Relaxed point defects in SmCo2Si2 (I4/mmm)

Each is one defect in a periodic cell, named by the atoms that it adds and removes. Nearby atoms may have rearranged, and its site needn't be the most stable one. Unless it was free, the lattice is the bulk crystal's, which may come from another functional.

One interstitial H atom (Co4HSi4Sm2, net moment 1.3 μB), relaxed in r2SCAN with the lattice free:
11
Lattice="3.9717 3.9641 0.0008 3.9751 -3.9675 -0.0006 5.9626 -5.9522 -4.8448" pbc="T T T"
Sm 9.89 -9.862 -4.825
Sm 9.976 -5.904 -4.824
H 7.946 -5.838 -3.918
Si 7.947 -7.908 -3.485
Si 7.943 -3.883 -3.485
Co 5.958 -3.911 -2.373
Co 3.97 -1.928 -2.387
Co 5.956 0.056 -2.379
Co 7.944 -1.929 -2.346
Si 5.941 -1.931 -1.252
Si 1.999 -1.923 -1.248
